Relaxed structures from a DFT study of the D022 Al3Ti(112) / 7.3 F atoms per nm² / D022 Al3Ti(112) junction

They can include metastable forms and reference structures, such as a clean host or a free molecule. Learned potentials proposed many of the starting structures, and made any amorphous part.

The stack (Al87F6Ti29), relaxed in r2SCAN under constraints:
122
Lattice="7.4091 0 0 -2.9722 11.0895 0 0 0 34" pbc="T T F"
Ti 3.45 0.272 6.5
Al 0.732 1.196 6.5
Al 5.424 2.12 6.5
Al 2.707 3.045 6.5
Ti -0.011 3.969 6.5
Al 4.681 4.893 6.5
Al 1.964 5.817 6.5
Al -0.754 6.741 6.5
Ti 3.938 7.665 6.5
Al 1.221 8.589 6.5
Al -1.497 9.513 6.5
Al 3.195 10.438 6.5
Al 5.18 0.403 8.786
Al 2.463 1.327 8.786
Al -0.255 2.251 8.786
Ti 4.437 3.175 8.786
Al 1.72 4.099 8.786
Al -0.998 5.023 8.786
Al 3.694 5.947 8.786
Ti 0.976 6.871 8.786
Al -1.741 7.796 8.786
Al 2.951 8.72 8.786
Al 0.233 9.644 8.786
Ti -2.484 10.568 8.786
Al 6.895 0.584 11.028
Al 0.728 5.158 11.049
Al 2.702 7 11.022
Al 4.192 1.463 11.06
Ti 1.489 2.391 11.083
Al 6.176 3.324 11.069
Al 3.457 4.236 11.057
Ti 5.417 6.079 11.074
Al -0.05 7.944 11.117
Al 4.681 8.834 11.119
Ti 1.974 9.765 11.138
Al -0.754 10.709 11.068
Al 1.235 0.733 13.315
Ti 5.937 1.654 13.34
Al 0.5 3.44 13.349
Ti 2.453 5.257 13.305
Al -0.221 6.116 13.311
Al 4.321 7.096 13.308
Al 1.671 8.036 13.281
Al 3.693 10.088 13.286
Al 0.981 10.95 13.301
Al 3.222 2.544 13.352
Al 5.189 4.413 13.375
Ti -0.981 9.119 13.571
F 5.187 7.886 14.639
F 3.417 9.66 15.067
F 1.353 8.204 15.151
Al 5.525 0.06 15.636
Al 0.238 1.732 15.638
Al 4.824 2.739 15.638
Al 2.147 3.554 15.632
Ti -0.452 4.437 15.622
Al 4.111 5.371 15.621
Al 1.571 6.451 15.601
Ti 2.864 0.515 15.664
F -0.888 9.691 15.66
F -1.153 7.357 16.819
F 4.439 8.805 17.087
Ti -0.846 9.208 17.769
Ti 5.996 1.643 17.917
Al 3.272 2.592 17.932
Al 0.531 3.495 17.921
Al 5.239 4.42 17.904
Ti 2.453 5.383 17.903
Al 4.436 7.102 17.875
Al 1.304 0.807 17.997
Al -0.203 6.218 17.968
Al 1.119 10.897 17.951
Al 1.695 8.113 18.115
Al 3.748 10.172 18.138
Al 4.265 1.539 20.22
Ti 1.563 2.473 20.222
Al 6.238 3.398 20.226
Al 3.504 4.335 20.203
Al 0.799 5.251 20.241
Ti 5.481 6.156 20.223
Al 0.016 8.019 20.219
Ti 2.067 9.845 20.242
Al -0.68 10.798 20.239
Al 6.972 0.686 20.3
Al 2.795 7.081 20.255
Al 4.77 8.927 20.276
Al 5.257 0.494 22.525
Al 2.544 1.412 22.517
Al -0.179 2.345 22.526
Ti 4.509 3.261 22.487
Al 1.799 4.186 22.516
Al -0.923 5.103 22.515
Al 3.768 6.023 22.525
Ti 1.048 6.952 22.507
Al -1.657 7.874 22.528
Al 3.032 8.801 22.532
Al 0.308 9.72 22.513
Ti -2.396 10.651 22.515
Ti 3.528 0.354 24.805
Al 0.811 1.278 24.805
Al 5.503 2.203 24.805
Al 2.785 3.127 24.805
Ti 0.068 4.051 24.805
Al 4.76 4.975 24.805
Al 2.042 5.899 24.805
Al -0.675 6.823 24.805
Ti 4.017 7.747 24.805
Al 1.299 8.671 24.805
Al -1.418 9.596 24.805
Al 3.274 10.52 24.805
Al 1.798 0.224 27.091
Ti 6.49 1.148 27.091
Al 3.773 2.072 27.091
Al 1.055 2.996 27.091
Al 5.747 3.92 27.091
Ti 3.029 4.845 27.091
Al 0.312 5.769 27.091
Al 5.004 6.693 27.091
Al 2.286 7.617 27.091
Ti -0.431 8.541 27.091
Al 4.261 9.465 27.091
Al 1.543 10.389 27.091

The stack (Al87F6Ti29), relaxed in r2SCAN under constraints:
122
Lattice="7.4091 0 0 -2.9722 11.0895 0 0 0 34" pbc="T T F"
Ti 3.45 0.272 6.5
Al 0.732 1.196 6.5
Al 5.424 2.12 6.5
Al 2.707 3.045 6.5
Ti -0.011 3.969 6.5
Al 4.681 4.893 6.5
Al 1.964 5.817 6.5
Al -0.754 6.741 6.5
Ti 3.938 7.665 6.5
Al 1.221 8.589 6.5
Al -1.497 9.513 6.5
Al 3.195 10.438 6.5
Al 5.18 0.403 8.786
Al 2.463 1.327 8.786
Al -0.255 2.251 8.786
Ti 4.437 3.175 8.786
Al 1.72 4.099 8.786
Al -0.998 5.023 8.786
Al 3.694 5.947 8.786
Ti 0.976 6.871 8.786
Al -1.741 7.796 8.786
Al 2.951 8.72 8.786
Al 0.233 9.644 8.786
Ti -2.484 10.568 8.786
Al 6.887 0.595 11.009
Al 4.689 8.845 11.045
Al 4.182 1.455 11.074
Ti 1.486 2.39 11.094
Al 6.164 3.315 11.072
Al 3.44 4.24 11.078
Al 0.725 5.157 11.055
Ti 5.407 6.071 11.091
Al 2.724 7 11.069
Al -0.053 7.927 11.107
Ti 1.975 9.752 11.122
Al -0.768 10.718 11.06
Al 3.674 10.101 13.184
Al 1.216 0.739 13.315
Al -0.267 6.124 13.325
Al 1.641 8.029 13.277
Al 1.001 10.877 13.332
Ti 5.917 1.576 13.38
Al 3.195 2.518 13.367
Al 0.451 3.417 13.38
Al 5.171 4.345 13.389
Ti 2.391 5.261 13.358
Al 4.362 7.021 13.423
Ti -0.967 9.148 13.481
F 4.32 8.721 14.253
F -1.213 7.314 14.462
F 1.51 8.191 15.161
F -0.905 9.628 15.626
Al 5.451 0.039 15.675
Ti 2.795 0.474 15.651
Al 0.174 1.699 15.669
Al 4.76 2.714 15.659
Al 2.086 3.524 15.66
Ti -0.508 4.41 15.671
Al 4.056 5.34 15.661
Al 1.513 6.44 15.698
F 3.329 9.642 16.275
F 5.081 7.945 16.678
Ti -0.982 9.093 17.697
Al 3.178 2.55 17.948
Al 5.148 4.422 17.921
Al -0.272 6.17 17.921
Al 1.198 0.733 17.99
Ti 5.893 1.661 17.954
Al 0.457 3.457 17.95
Ti 2.408 5.285 17.965
Al 4.277 7.084 17.992
Al 3.629 10.116 18.032
Al 0.954 10.922 17.994
Al 1.605 8.04 18.116
Al 4.156 1.482 20.234
Ti 1.447 2.406 20.229
Al 6.132 3.339 20.229
Al 3.406 4.261 20.234
Al 0.681 5.192 20.226
Ti 5.378 6.095 20.236
Al -0.099 7.965 20.22
Al 4.644 8.85 20.172
Ti 1.945 9.786 20.213
Al -0.785 10.727 20.234
Al 6.854 0.615 20.276
Al 2.662 7.002 20.299
Al 5.142 0.419 22.519
Al 2.422 1.341 22.519
Al -0.297 2.269 22.521
Ti 4.396 3.188 22.495
Al 1.678 4.117 22.518
Al -1.038 5.035 22.516
Al 3.652 5.955 22.539
Ti 0.928 6.883 22.51
Al -1.781 7.81 22.506
Al 2.908 8.734 22.517
Al 0.19 9.65 22.507
Ti -2.515 10.574 22.487
Ti 3.409 0.285 24.802
Al 0.692 1.209 24.802
Al 5.384 2.133 24.802
Al 2.666 3.058 24.802
Ti -0.051 3.982 24.802
Al 4.641 4.906 24.802
Al 1.923 5.83 24.802
Al -0.794 6.754 24.802
Ti 3.898 7.678 24.802
Al 1.18 8.602 24.802
Al -1.537 9.526 24.802
Al 3.155 10.451 24.802
Al 1.679 0.155 27.088
Ti 6.371 1.079 27.088
Al 3.654 2.003 27.088
Al 0.936 2.927 27.088
Al 5.628 3.851 27.088
Ti 2.911 4.775 27.088
Al 0.193 5.7 27.088
Al 4.885 6.624 27.088
Al 2.168 7.548 27.088
Ti -0.55 8.472 27.088
Al 4.142 9.396 27.088
Al 1.424 10.32 27.088

The stack (Al87F6Ti29), relaxed in r2SCAN under constraints:
122
Lattice="7.4091 0 0 -2.9722 11.0895 0 0 0 34" pbc="T T F"
Ti 3.45 0.272 6.5
Al 0.732 1.196 6.5
Al 5.424 2.12 6.5
Al 2.707 3.045 6.5
Ti -0.011 3.969 6.5
Al 4.681 4.893 6.5
Al 1.964 5.817 6.5
Al -0.754 6.741 6.5
Ti 3.938 7.665 6.5
Al 1.221 8.589 6.5
Al -1.497 9.513 6.5
Al 3.195 10.438 6.5
Al 5.18 0.403 8.786
Al 2.463 1.327 8.786
Al -0.255 2.251 8.786
Ti 4.437 3.175 8.786
Al 1.72 4.099 8.786
Al -0.998 5.023 8.786
Al 3.694 5.947 8.786
Ti 0.976 6.871 8.786
Al -1.741 7.796 8.786
Al 2.951 8.72 8.786
Al 0.233 9.644 8.786
Ti -2.484 10.568 8.786
Al 6.894 0.581 11.035
Al 0.744 5.142 11.014
Al 2.694 7 11.03
Al 4.188 1.465 11.067
Ti 1.487 2.39 11.09
Al 6.173 3.328 11.081
Al 3.453 4.241 11.077
Ti 5.415 6.082 11.07
Al -0.061 7.962 11.098
Al 4.675 8.831 11.118
Ti 1.972 9.766 11.136
Al -0.759 10.712 11.069
Al -0.208 6.105 13.194
Al 1.232 0.729 13.325
Ti 5.934 1.648 13.347
Al 4.321 7.117 13.319
Al 1.67 8.036 13.281
Al 3.703 10.072 13.289
Al 0.982 10.943 13.3
Al 3.211 2.549 13.37
Al 0.496 3.436 13.371
Al 5.176 4.423 13.391
Ti 2.42 5.285 13.352
Ti -0.989 9.117 13.583
F 5.288 7.792 14.663
F 1.411 8.257 15.14
F 3.479 9.656 15.088
Al 5.542 0.043 15.636
Al 0.252 1.726 15.643
Al 4.817 2.728 15.641
Al 2.126 3.583 15.649
Ti -0.494 4.449 15.634
Ti 2.876 0.5 15.656
Al 4.102 5.372 15.654
Al 1.553 6.534 15.675
F -0.842 9.632 15.688
F -0.366 6.649 16.077
F 4.602 8.671 17.028
Ti -0.857 9.173 17.813
Ti 6.012 1.619 17.912
Al 3.269 2.57 17.92
Al 0.515 3.514 17.924
Al 5.233 4.406 17.902
Ti 2.472 5.346 17.931
Al 1.12 10.878 17.949
Al 1.318 0.782 17.998
Al -0.208 6.237 17.99
Al 4.352 7.117 17.992
Al 1.687 8.097 18.119
Al 3.774 10.126 18.108
Al 4.281 1.529 20.217
Ti 1.571 2.47 20.212
Al 6.249 3.386 20.222
Al 3.529 4.32 20.207
Al 0.81 5.24 20.243
Ti 5.506 6.165 20.205
Ti 2.082 9.835 20.235
Al -0.662 10.79 20.241
Al 6.988 0.669 20.289
Al 2.789 7.067 20.28
Al 0.033 8.034 20.261
Al 4.786 8.927 20.275
Al 5.27 0.487 22.523
Al 2.553 1.407 22.516
Al -0.168 2.334 22.523
Ti 4.523 3.253 22.486
Al 1.811 4.178 22.518
Al -0.91 5.095 22.514
Al 3.782 6.013 22.531
Ti 1.064 6.942 22.521
Al -1.648 7.865 22.533
Al 3.042 8.797 22.535
Al 0.32 9.717 22.52
Ti -2.386 10.641 22.513
Ti 3.54 0.347 24.807
Al 0.822 1.271 24.807
Al 5.514 2.195 24.807
Al 2.797 3.12 24.807
Ti 0.079 4.044 24.807
Al 4.771 4.968 24.807
Al 2.053 5.892 24.807
Al -0.664 6.816 24.807
Ti 4.028 7.74 24.807
Al 1.31 8.664 24.807
Al -1.407 9.588 24.807
Al 3.285 10.513 24.807
Al 1.809 0.217 27.093
Ti 6.501 1.141 27.093
Al 3.784 2.065 27.093
Al 1.066 2.989 27.093
Al 5.758 3.913 27.093
Ti 3.041 4.837 27.093
Al 0.323 5.762 27.093
Al 5.015 6.686 27.093
Al 2.298 7.61 27.093
Ti -0.42 8.534 27.093
Al 4.272 9.458 27.093
Al 1.555 10.382 27.093

The stack (Al87F6Ti29), relaxed in r2SCAN under constraints:
122
Lattice="7.4091 0 0 -2.9722 11.0895 0 0 0 34" pbc="T T F"
Ti 3.45 0.272 6.5
Al 0.732 1.196 6.5
Al 5.424 2.12 6.5
Al 2.707 3.045 6.5
Ti -0.011 3.969 6.5
Al 4.681 4.893 6.5
Al 1.964 5.817 6.5
Al -0.754 6.741 6.5
Ti 3.938 7.665 6.5
Al 1.221 8.589 6.5
Al -1.497 9.513 6.5
Al 3.195 10.438 6.5
Al 5.18 0.403 8.786
Al 2.463 1.327 8.786
Al -0.255 2.251 8.786
Ti 4.437 3.175 8.786
Al 1.72 4.099 8.786
Al -0.998 5.023 8.786
Al 3.694 5.947 8.786
Ti 0.976 6.871 8.786
Al -1.741 7.796 8.786
Al 2.951 8.72 8.786
Al 0.233 9.644 8.786
Ti -2.484 10.568 8.786
Al 0.745 5.131 11.022
Al 2.695 7 11.046
Al 6.904 0.551 11.056
Al 4.193 1.458 11.076
Ti 1.488 2.385 11.099
Al 6.173 3.313 11.088
Al 3.452 4.237 11.085
Ti 5.412 6.071 11.078
Al -0.057 7.942 11.128
Al 4.673 8.836 11.052
Ti 1.957 9.767 11.098
Al -0.767 10.715 11.072
Al -0.209 6.109 13.222
Al 3.715 9.996 13.233
Al 1.225 0.726 13.34
Al 1.729 8.061 13.322
Al 1.011 10.91 13.316
Ti 5.943 1.59 13.389
Al 3.214 2.538 13.378
Al 0.486 3.421 13.393
Al 5.177 4.413 13.404
Ti 2.434 5.297 13.366
Al 4.312 7.232 13.352
Ti -0.987 9.174 13.568
F -1.708 7.525 14.486
F 1.41 8.25 15.182
Ti 2.85 0.48 15.667
Al 0.231 1.704 15.689
Al 4.793 2.699 15.663
Al 2.106 3.568 15.669
Ti -0.51 4.404 15.669
Al 4.092 5.336 15.673
Al 1.601 6.514 15.713
F -0.89 9.645 15.657
Al 2.558 11.087 15.657
F -0.261 6.525 16.131
F 3.439 9.596 16.239
F 5.18 7.946 16.808
Ti -0.909 9.139 17.772
Al 5.197 4.403 17.948
Al 1.259 0.74 18.012
Ti 5.957 1.652 17.959
Al 3.228 2.554 17.952
Al 0.502 3.479 17.958
Ti 2.461 5.304 17.994
Al 3.703 10.114 18.024
Al 1.041 10.924 17.998
Al -0.19 6.155 18.063
Al 4.332 7.09 18.081
Al 1.697 8.042 18.172
Ti 1.521 2.419 20.248
Al 4.718 8.871 20.215
Ti 2.021 9.798 20.239
Al 6.929 0.621 20.293
Al 4.228 1.491 20.25
Al 6.204 3.344 20.254
Al 3.487 4.265 20.257
Al 0.775 5.176 20.309
Ti 5.465 6.098 20.274
Al 2.736 7.007 20.346
Al -0.028 7.988 20.27
Al -0.708 10.741 20.259
Al 5.218 0.431 22.546
Al 2.499 1.351 22.546
Al -0.222 2.278 22.549
Ti 4.472 3.196 22.525
Al -1.707 7.823 22.544
Al 0.266 9.665 22.543
Ti -2.441 10.586 22.517
Al 1.761 4.119 22.562
Al -0.962 5.041 22.557
Al 3.731 5.959 22.575
Ti 1.003 6.891 22.553
Al 2.981 8.748 22.553
Ti 3.487 0.295 24.836
Al 0.77 1.219 24.836
Al 5.461 2.144 24.836
Al 2.744 3.068 24.836
Ti 0.027 3.992 24.836
Al 4.718 4.916 24.836
Al 2.001 5.84 24.836
Al -0.716 6.764 24.836
Ti 3.975 7.688 24.836
Al 1.258 8.612 24.836
Al -1.459 9.537 24.836
Al 3.232 10.461 24.836
Al 1.757 0.165 27.122
Ti 6.449 1.089 27.122
Al 3.731 2.013 27.122
Al 1.014 2.937 27.122
Al 5.706 3.861 27.122
Ti 2.988 4.786 27.122
Al 0.271 5.71 27.122
Al 4.963 6.634 27.122
Al 2.245 7.558 27.122
Ti -0.472 8.482 27.122
Al 4.219 9.406 27.122
Al 1.502 10.33 27.122

The stack (Al87F6Ti29), relaxed in r2SCAN under constraints:
122
Lattice="7.4091 0 0 -2.9722 11.0895 0 0 0 34" pbc="T T F"
Ti 3.45 0.272 6.5
Al 0.732 1.196 6.5
Al 5.424 2.12 6.5
Al 2.707 3.045 6.5
Ti -0.011 3.969 6.5
Al 4.681 4.893 6.5
Al 1.964 5.817 6.5
Al -0.754 6.741 6.5
Ti 3.938 7.665 6.5
Al 1.221 8.589 6.5
Al -1.497 9.513 6.5
Al 3.195 10.438 6.5
Al 5.18 0.403 8.786
Al 2.463 1.327 8.786
Al -0.255 2.251 8.786
Ti 4.437 3.175 8.786
Al 1.72 4.099 8.786
Al -0.998 5.023 8.786
Al 3.694 5.947 8.786
Ti 0.976 6.871 8.786
Al -1.741 7.796 8.786
Al 2.951 8.72 8.786
Al 0.233 9.644 8.786
Ti -2.484 10.568 8.786
Al 2.714 6.986 11.015
Al 6.901 0.552 11.058
Al 4.193 1.458 11.063
Ti 1.476 2.383 11.086
Al 6.17 3.317 11.077
Al 3.454 4.226 11.058
Al 0.718 5.163 11.064
Ti 5.409 6.082 11.091
Al -0.046 7.941 11.115
Al 4.683 8.842 11.079
Ti 1.977 9.757 11.141
Al -0.758 10.703 11.072
Al 1.7 8.001 13.249
Al 1.219 0.716 13.32
Al 0.482 3.45 13.344
Ti 2.445 5.259 13.301
Al -0.264 6.147 13.329
Al 4.313 7.227 13.316
Al 3.729 9.99 13.346
Al 0.968 10.957 13.288
Ti 5.93 1.639 13.362
Al 3.199 2.534 13.358
Al 5.159 4.406 13.39
Ti -0.931 9.091 13.603
F 4.761 7.309 15.093
F 1.242 8.262 15.084
F 3.384 9.652 15.159
Al 5.523 0.086 15.645
Al 0.259 1.758 15.639
Al 4.798 2.804 15.625
Al 2.155 3.618 15.621
Ti -0.445 4.452 15.618
Al 4.173 5.604 15.607
Al 1.507 6.502 15.574
F -0.977 9.691 15.594
Ti 2.851 0.524 15.663
F -0.894 7.454 16.744
F 4.507 8.788 17.136
Ti -0.839 9.214 17.799
Ti 5.985 1.683 17.9
Al 3.263 2.631 17.916
Al 0.522 3.527 17.912
Al 5.21 4.497 17.861
Ti 2.422 5.421 17.872
Al 1.115 10.924 17.943
Al 1.306 0.834 17.99
Al -0.231 6.263 17.959
Al 4.323 7.179 18.056
Al 1.709 8.136 18.13
Al 3.766 10.206 18.136
Al 4.261 1.58 20.212
Ti 1.56 2.512 20.215
Al 6.229 3.441 20.209
Al 3.506 4.37 20.189
Al 0.79 5.285 20.232
Ti 5.49 6.197 20.241
Al 0.021 8.06 20.233
Ti 2.068 9.886 20.242
Al -0.681 10.837 20.243
Al 6.969 0.727 20.297
Al 2.774 7.113 20.303
Al 4.77 8.973 20.303
Al 5.255 0.535 22.526
Al 2.542 1.454 22.519
Al -0.181 2.385 22.525
Ti 4.508 3.302 22.484
Al 1.799 4.224 22.516
Al -0.919 5.137 22.52
Al 3.772 6.057 22.538
Ti 1.048 6.989 22.514
Al -1.657 7.912 22.541
Al 3.026 8.847 22.547
Al 0.307 9.762 22.52
Ti -2.398 10.692 22.521
Ti 3.529 0.392 24.811
Al 0.812 1.316 24.811
Al 5.503 2.24 24.811
Al 2.786 3.164 24.811
Ti 0.069 4.088 24.811
Al 4.76 5.012 24.811
Al 2.043 5.936 24.811
Al -0.674 6.861 24.811
Ti 4.017 7.785 24.811
Al 1.3 8.709 24.811
Al -1.417 9.633 24.811
Al 3.274 10.557 24.811
Al 1.799 0.261 27.098
Ti 6.491 1.185 27.098
Al 3.773 2.11 27.098
Al 1.056 3.034 27.098
Al 5.748 3.958 27.098
Ti 3.03 4.882 27.098
Al 0.313 5.806 27.098
Al 5.005 6.73 27.098
Al 2.287 7.654 27.098
Ti -0.43 8.578 27.098
Al 4.261 9.503 27.098
Al 1.544 10.427 27.098

The stack (Al87F6Ti29), relaxed in r2SCAN under constraints:
122
Lattice="7.4091 0 0 -2.9722 11.0895 0 0 0 34" pbc="T T F"
Ti 3.45 0.272 6.5
Al 0.732 1.196 6.5
Al 5.424 2.12 6.5
Al 2.707 3.045 6.5
Ti -0.011 3.969 6.5
Al 4.681 4.893 6.5
Al 1.964 5.817 6.5
Al -0.754 6.741 6.5
Ti 3.938 7.665 6.5
Al 1.221 8.589 6.5
Al -1.497 9.513 6.5
Al 3.195 10.438 6.5
Al 5.18 0.403 8.786
Al 2.463 1.327 8.786
Al -0.255 2.251 8.786
Ti 4.437 3.175 8.786
Al 1.72 4.099 8.786
Al -0.998 5.023 8.786
Al 3.694 5.947 8.786
Ti 0.976 6.871 8.786
Al -1.741 7.796 8.786
Al 2.951 8.72 8.786
Al 0.233 9.644 8.786
Ti -2.484 10.568 8.786
Al 4.689 8.831 11.046
Al 6.905 0.541 11.058
Al 4.181 1.462 11.081
Ti 1.47 2.39 11.09
Al 6.167 3.314 11.093
Al 3.449 4.235 11.095
Al 0.729 5.155 11.093
Ti 5.432 6.074 11.096
Al 2.713 6.999 11.082
Al 0 7.912 11.08
Ti 1.964 9.77 11.067
Al -0.76 10.702 11.055
Al 1.234 0.667 13.332
Ti -1.005 8.976 13.343
Al 3.712 9.868 13.257
Al 0.963 10.83 13.324
Ti 5.927 1.592 13.364
Al 3.196 2.533 13.385
Al 0.468 3.472 13.394
Al 5.175 4.382 13.4
Ti 2.457 5.291 13.42
Al -0.255 6.209 13.405
Al 4.442 7.124 13.364
Al 1.723 8.05 13.368
Al -2.136 10.077 15.539
Al 2.655 10.869 15.468
Ti 2.91 0.746 15.596
Al 0.244 1.734 15.627
Al 4.859 2.738 15.648
Ti 3.42 8.187 15.626
Al 0.693 9.06 15.637
Al 4.172 5.48 15.715
Al 1.458 6.372 15.738
Al -1.275 7.292 15.676
Al 2.207 3.572 15.751
Ti -0.519 4.511 15.771
F 4.789 0.961 16.63
F -0.181 1.379 17.43
F 2.438 0.49 17.576
Al -2.233 8.383 17.949
Al 3.178 6.663 18.048
Ti 0.417 7.461 18.013
Ti 3.993 3.881 18.1
Al 1.311 4.748 18.088
Al -1.488 5.666 18.071
Al 0.236 10.116 18.147
Al -0.555 2.98 18.171
F 1.842 10.684 18.619
F 4.087 2.033 18.735
F 4.547 9.948 18.651
Al 2.994 4.937 20.398
Al 0.271 5.877 20.407
Ti 4.949 6.808 20.387
Al 2.237 7.741 20.4
Al -0.445 8.639 20.37
Al 3.713 2.213 20.526
Ti 1.01 3.145 20.517
Al 5.74 4.055 20.476
Al 4.206 9.556 20.452
Al 1.852 0.38 20.604
Al 6.634 1.179 20.587
Ti 1.488 10.525 20.592
Ti 5.446 2.321 22.722
Al 4.701 5.099 22.74
Ti 1.994 6.016 22.701
Al -0.721 6.935 22.729
Al 3.979 7.844 22.744
Ti -1.459 9.707 22.7
Al 3.484 0.47 22.839
Al 0.764 1.41 22.817
Al 2.722 3.274 22.776
Al 0.001 4.193 22.768
Al 1.242 8.756 22.757
Al 3.227 10.627 22.793
Al 5.209 0.604 25.054
Ti 2.492 1.528 25.054
Al -0.226 2.452 25.054
Al 4.466 3.376 25.054
Al 1.749 4.3 25.054
Ti -0.969 5.225 25.054
Al 3.723 6.149 25.054
Al 1.006 7.073 25.054
Al -1.712 7.997 25.054
Ti 2.98 8.921 25.054
Al 0.263 9.845 25.054
Al -2.455 10.769 25.054
Ti 6.939 0.734 27.34
Al 4.222 1.659 27.34
Al 1.505 2.583 27.34
Al 6.196 3.507 27.34
Ti 3.479 4.431 27.34
Al 0.762 5.355 27.34
Al 5.453 6.279 27.34
Al 2.736 7.203 27.34
Ti 0.019 8.127 27.34
Al 4.71 9.051 27.34
Al 1.993 9.976 27.34
Al -0.724 10.9 27.34

The stack (Al87F6Ti29), relaxed in r2SCAN under constraints:
122
Lattice="7.4091 0 0 -2.9722 11.0895 0 0 0 34" pbc="T T F"
Ti 3.45 0.272 6.5
Al 0.732 1.196 6.5
Al 5.424 2.12 6.5
Al 2.707 3.045 6.5
Ti -0.011 3.969 6.5
Al 4.681 4.893 6.5
Al 1.964 5.817 6.5
Al -0.754 6.741 6.5
Ti 3.938 7.665 6.5
Al 1.221 8.589 6.5
Al -1.497 9.513 6.5
Al 3.195 10.438 6.5
Al 5.18 0.403 8.786
Al 2.463 1.327 8.786
Al -0.255 2.251 8.786
Ti 4.437 3.175 8.786
Al 1.72 4.099 8.786
Al -0.998 5.023 8.786
Al 3.694 5.947 8.786
Ti 0.976 6.871 8.786
Al -1.741 7.796 8.786
Al 2.951 8.72 8.786
Al 0.233 9.644 8.786
Ti -2.484 10.568 8.786
Al 0.731 5.146 11.046
Al 6.908 0.537 11.075
Al 4.189 1.462 11.076
Ti 1.476 2.381 11.093
Al 6.168 3.309 11.072
Al 3.449 4.227 11.072
Ti 5.414 6.076 11.067
Al 2.703 7.007 11.079
Al -0.015 7.93 11.074
Al 4.676 8.848 11.083
Ti 1.969 9.772 11.106
Al -0.753 10.705 11.079
Ti 2.454 5.281 13.344
Al -0.261 6.19 13.275
Al 0.953 10.91 13.329
Al 1.231 0.698 13.374
Ti 5.932 1.613 13.365
Al 3.208 2.537 13.379
Al 0.491 3.447 13.36
Al 5.17 4.382 13.356
Al 4.382 7.157 13.354
Al 1.72 8.048 13.418
Ti -0.982 8.98 13.383
Al 3.705 9.931 13.371
Al -1.309 7.209 15.452
Ti -0.53 4.466 15.618
Al 4.19 5.359 15.629
Al 1.363 6.268 15.58
Al 0.706 9.297 15.579
Al -1.944 10.154 15.597
Al 2.697 11.051 15.595
Ti 2.978 0.852 15.706
Al 0.248 1.75 15.694
Al 4.938 2.655 15.676
Al 2.206 3.611 15.687
Ti 3.525 8.333 15.855
F 2.213 7.13 16.861
F 0.349 8.706 17.301
F 3.548 9.036 17.732
Al -1.469 5.584 17.841
Al 4.659 0.936 18.018
Al 1.909 1.824 18.038
Al 6.616 2.811 17.995
Ti 3.908 3.666 17.971
Al 1.227 4.521 17.974
Ti 4.332 10.861 17.954
Al -0.277 10.236 18.088
F -1.92 7.189 18.407
F 0.449 6.155 18.605
F 3.066 6.926 19.201
Al 1.683 0.206 20.35
Al 6.378 1.143 20.274
Al 3.654 2.069 20.324
Ti 0.923 3.019 20.335
Al 5.633 3.999 20.267
Al 2.958 4.766 20.385
Ti 4.84 6.794 20.371
Al 0.185 5.793 20.486
Al 2.177 7.776 20.498
Al -0.462 8.573 20.476
Ti 1.428 10.457 20.459
Al 4.141 9.582 20.556
Al 0.673 1.337 22.645
Ti 5.375 2.27 22.61
Ti 1.904 5.966 22.63
Al 3.388 0.44 22.693
Al 2.658 3.181 22.667
Al -0.047 4.082 22.684
Al 4.631 5.03 22.654
Al -0.82 6.895 22.708
Al 3.89 7.807 22.7
Ti -1.541 9.675 22.706
Al 3.131 10.614 22.724
Al 1.151 8.756 22.756
Al 5.123 0.55 24.976
Ti 2.406 1.475 24.976
Al -0.312 2.399 24.976
Al 4.38 3.323 24.976
Al 1.663 4.247 24.976
Ti -1.055 5.171 24.976
Al 3.637 6.095 24.976
Al 0.92 7.019 24.976
Al -1.798 7.943 24.976
Ti 2.894 8.868 24.976
Al 0.177 9.792 24.976
Al -2.541 10.716 24.976
Ti 6.853 0.681 27.262
Al 4.136 1.605 27.262
Al 1.418 2.529 27.262
Al 6.11 3.453 27.262
Ti 3.393 4.377 27.262
Al 0.675 5.301 27.262
Al 5.367 6.226 27.262
Al 2.65 7.15 27.262
Ti -0.068 8.074 27.262
Al 4.624 8.998 27.262
Al 1.907 9.922 27.262
Al -0.811 10.846 27.262
